Relaxed surfaces of AgSiCuHgS4 (I-4)

Miller indices refer to the conventional cell with roughly a = 5.6 Å, c = 10.4 Å. A slab's termination, or an adsorbate's site, needn't be the most stable one. Unless it was free, the lattice is the bulk crystal's, which may come from another functional.

A (101) slab (6 Ag, 6 Cu, 6 Hg, 24 S and 6 Si atoms), relaxed in r2SCAN+rVV10 with the first 20 atoms held:
48
Lattice="6.4785 0 0 -1.5315 10.1845 0 0 0 29.2454" pbc="T T F"
S 0.852 3.977 11.451
S 3.326 9.069 11.451
Ag 4.005 1.201 12.148
Ag 0 6.294 12.148
S 1.657 0.703 13.054
S 4.131 5.795 13.054
Cu 0.766 2.775 13.386
Cu 3.239 7.867 13.386
S 5.065 2.589 14.027
S 1.06 7.682 14.027
Si 4.005 4.348 14.623
Si 0 9.441 14.623
S 1.967 3.83 15.01
S 4.441 8.922 15.01
Hg 4.771 0.83 15.86
Hg 0.766 5.922 15.86
S 2.384 0.086 16.399
S 4.857 5.179 16.399
Ag 1.531 2.403 17.097
Ag 4.005 7.495 17.097
S 0.088 4.661 8.036
S 2.171 9.532 7.95
Ag 5.834 0.335 8.077
S 3.415 6.56 8.894
Cu 3.371 1.282 9.012
S 1.124 1.587 9.008
Cu -0.856 6.384 9.06
Si -0.031 3.353 9.585
Si 2.398 8.27 9.648
S 4.453 2.759 10.195
S 0.37 7.813 10.202
Hg 3.059 4.893 10.659
Hg -0.841 9.972 10.782
S 5.68 1.919 18.042
S 1.619 7.041 18.061
Cu 4.89 4.033 18.369
Cu 0.786 9.147 18.393
S 5.034 8.975 18.944
S 2.652 3.867 18.956
Si 1.506 5.586 19.602
Si 5.463 0.533 19.65
S 3.375 0.272 19.963
S -0.451 4.942 20.146
Hg 4.576 6.975 20.269
Hg 1.52 2.359 20.44
Ag 1.87 8.409 21.093
S 6.269 1.151 21.508
S 2.451 6.153 21.458

A (100) slab (4 Ag, 4 Cu, 4 Hg, 16 S and 4 Si atoms), relaxed in r2SCAN+rVV10:
32
Lattice="5.6612 0 0 0 10.1875 0 0 0 25.6052" pbc="T T F"
S 0.956 6.296 6.974
S 4.291 3.934 7.305
Hg 2.832 6.655 8.304
Si 5.625 5.062 8.386
Cu 3.081 3.124 8.926
Ag 0.005 10.098 9.638
S 1.224 3.909 9.722
S 4.66 6.443 9.827
S 3.817 1.321 10.019
S 1.836 8.764 10.26
Ag 2.873 5.197 11.175
Si 2.838 0.018 11.44
Cu 0.048 7.792 11.367
Hg 5.622 2.555 11.477
S 4.295 9.101 12.578
S 1.701 1.23 12.795
S 1.13 6.323 12.81
S 4.197 4.007 13.027
Hg 2.87 7.649 14.128
Cu 2.782 2.699 14.238
Si 5.654 5.111 14.165
Ag 5.619 0.103 14.43
S 0.994 3.67 15.345
S 4.674 6.415 15.586
S 3.832 1.35 15.778
S 1.606 9.003 15.884
Ag 2.825 5.005 15.967
Cu 5.411 8.218 16.679
Si 2.867 10.155 17.219
Hg 5.66 1.561 17.302
S 4.2 9.028 18.3
S 1.875 1.202 18.631

A (101) slab (3 Ag, 3 Cu, 3 Hg, 12 S and 3 Si atoms), relaxed in r2SCAN+rVV10 with the first 10 atoms held:
24
Lattice="5.6612 0 0 -2.8306 5.8274 0 0 0 28.5476" pbc="T T F"
S -1.119 4.856 11.451
Ag 2.831 3.078 12.148
S 4.304 1.184 13.054
Cu 0 5.304 13.386
S 1.119 3.424 14.027
Si 0 1.703 14.623
S 1.357 0.096 15.01
Hg 2.831 3.929 15.86
S 4.542 2.106 16.399
Ag 2.831 0.328 17.097
S -0.969 3.831 7.855
Ag 2.879 5.305 8.123
Cu 3.145 2.628 8.91
S 3.837 0.491 9.102
Si -0.023 4.499 9.646
S 1.34 2.904 10.096
Hg 0.036 0.889 11.011
S 1.492 4.252 17.949
Cu -0.074 2.649 18.4
S 1.045 0.712 18.891
Si 2.816 4.773 19.602
S -1.434 3.272 20.078
Hg 3.099 1.007 20.273
S 1.693 5.154 21.312

A (001) slab (3 Ag, 3 Cu, 3 Hg, 12 S and 3 Si atoms), relaxed in r2SCAN+rVV10 with the first 10 atoms held:
24
Lattice="5.6612 0 0 0 5.6612 0 0 0 29.6812" pbc="T T F"
Hg 2.831 0 12.294
Cu 0 2.831 12.294
S 1.119 1.357 13.625
S 4.542 4.304 13.625
Si 0 0 14.841
Ag 2.831 2.831 14.841
S 4.304 1.119 16.056
S 1.357 4.542 16.056
Cu 2.831 0 17.387
Hg 0 2.831 17.387
Hg 0 2.831 8.065
S 1.894 1.39 8.382
S 3.767 4.271 8.382
Ag 0 0 9.653
Si 2.831 2.831 9.707
S 4.209 1.732 10.902
S 1.453 3.93 10.902
S 1.689 1.484 18.662
S 3.973 4.177 18.662
Si 2.831 2.831 19.936
Ag 0 0 20.11
S 3.96 1.555 21.192
Cu 0 2.831 21.225
S 1.702 4.106 21.192

A (110) slab (6 Ag, 6 Cu, 6 Hg, 24 S and 6 Si atoms), relaxed in r2SCAN+rVV10:
48
Lattice="8.0061 0 0 0 10.1875 0 0 0 26.4092" pbc="T T F"
S 4.277 1.01 7.295
S 0.153 6.139 7.271
Hg 2.872 2.69 8.091
Cu 1.369 7.67 8.081
S 6.44 3.693 8.841
S 5.493 8.563 9.019
Si 7.997 5.148 9.071
S 2.018 9.381 9.121
Si 4.07 10.101 9.116
S 1.891 4.169 9.62
Ag 4.533 4.986 9.658
Ag 7.408 9.836 9.772
S 4.004 1.177 10.89
S 7.739 6.236 10.937
Hg 1.821 7.684 11.038
Cu 6.014 7.755 11.105
Cu 2.153 2.504 11.238
Hg 6.058 2.767 11.183
S 0.212 1.295 11.43
S 4.082 6.489 11.563
S 6.28 9.038 13
S 2.281 3.853 13.098
Ag 3.931 0.003 13.172
Si 0.044 0.07 13.172
Ag 0.072 5.097 13.237
Si 3.959 5.164 13.237
S 1.722 8.946 13.311
S 5.729 3.945 13.409
S 7.927 1.395 14.846
S 3.791 6.389 14.979
Cu 1.85 7.598 15.171
Hg 5.952 7.86 15.226
Cu 5.996 2.661 15.304
Hg 2.182 2.59 15.371
S 4.27 1.142 15.472
S 8.005 6.271 15.52
Ag 4.601 4.742 16.638
S 2.112 9.262 16.79
Ag 7.476 10.08 16.751
Si 4.012 0.054 17.338
S 1.986 4.287 17.288
Si 7.939 5.007 17.293
S 6.516 3.469 17.391
S 5.57 8.787 17.568
Cu 2.634 2.577 18.328
Hg 1.131 7.784 18.318
S 3.85 1.046 19.138
S 7.733 6.104 19.114
